Relaxed crystal structures

Cs3(SeH)Se (P21/c), relaxed in r2SCAN+rVV10:
{"group": "P2_1/c", "cell": {"a": 4.964, "b": 13.314, "c": 14.114, "beta": 91.97}, "sites": [["Cs", "4e", 0.2234, 0.0511, 0.1358], ["Cs", "4e", 0.238, 0.7049, 0.7757], ["Cs", "4e", 0.2387, 0.1072, 0.4472], ["H", "4e", 0.4701, 0.1556, 0.9342], ["Se", "4e", 0.2658, 0.0177, 0.6952], ["Se", "4e", 0.2774, 0.6861, 0.5158]]}

Rb3(SeH)Se (P21/c), relaxed in r2SCAN+rVV10:
{"group": "P2_1/c", "cell": {"a": 4.813, "b": 12.419, "c": 13.517, "beta": 92.42}, "sites": [["Rb", "4e", 0.2239, 0.0509, 0.1342], ["Rb", "4e", 0.2438, 0.7073, 0.7711], ["Rb", "4e", 0.2426, 0.1047, 0.4477], ["H", "4e", 0.4688, 0.1514, 0.9335], ["Se", "4e", 0.2604, 0.0159, 0.6975], ["Se", "4e", 0.2781, 0.6886, 0.5113]]}

Cs3HTe2 (P21/c), relaxed in r2SCAN+rVV10:
{"group": "P2_1/c", "cell": {"a": 6.073, "b": 11.171, "c": 15.292, "beta": 96.04}, "sites": [["Cs", "4e", 0.283, 0.0815, 0.1262], ["Cs", "4e", 0.2143, 0.7468, 0.7426], ["Cs", "4e", 0.2457, 0.0699, 0.4325], ["H", "4e", 0.5476, 0.1746, 0.9354], ["Te", "4e", 0.2701, 0.0752, 0.6986], ["Te", "4e", 0.2383, 0.7213, 0.4944]]}

Cs3(SeH)Se (P21/c), relaxed in r2SCAN+rVV10:
{"group": "P2_1/c", "cell": {"a": 5.803, "b": 10.574, "c": 14.47, "beta": 97.25}, "sites": [["Cs", "4e", 0.2846, 0.0922, 0.12], ["Cs", "4e", 0.1963, 0.7397, 0.7482], ["Cs", "4e", 0.2366, 0.0664, 0.4311], ["H", "4e", 0.5554, 0.1823, 0.9282], ["Se", "4e", 0.2918, 0.0673, 0.7008], ["Se", "4e", 0.2486, 0.7179, 0.5014]]}

Rb3(SH)S (P21/c), relaxed in r2SCAN+rVV10:
{"group": "P2_1/c", "cell": {"a": 4.604, "b": 12.321, "c": 12.963, "beta": 92.49}, "sites": [["Rb", "4e", 0.2184, 0.0502, 0.1348], ["Rb", "4e", 0.2384, 0.7016, 0.7767], ["Rb", "4e", 0.2394, 0.1075, 0.4474], ["H", "4e", 0.4698, 0.1533, 0.9329], ["S", "4e", 0.2654, 0.0155, 0.6956], ["S", "4e", 0.2851, 0.6855, 0.5148]]}

Cs3(SH)S (P21/c), relaxed in r2SCAN+rVV10:
{"group": "P2_1/c", "cell": {"a": 4.714, "b": 13.436, "c": 13.499, "beta": 91.99}, "sites": [["Cs", "4e", 0.2169, 0.0487, 0.1357], ["Cs", "4e", 0.2312, 0.6972, 0.7838], ["Cs", "4e", 0.2346, 0.1103, 0.4459], ["H", "4e", 0.4669, 0.1575, 0.9327], ["S", "4e", 0.2719, 0.018, 0.6923], ["S", "4e", 0.2861, 0.6836, 0.5208]]}

K3(SH)S (P21/c), relaxed in r2SCAN+rVV10:
{"group": "P2_1/c", "cell": {"a": 4.433, "b": 11.678, "c": 12.394, "beta": 92.87}, "sites": [["K", "4e", 0.2184, 0.05, 0.1347], ["K", "4e", 0.2427, 0.7017, 0.7751], ["K", "4e", 0.2423, 0.1064, 0.4476], ["H", "4e", 0.4635, 0.1485, 0.9304], ["S", "4e", 0.2615, 0.0146, 0.6965], ["S", "4e", 0.287, 0.686, 0.513]]}
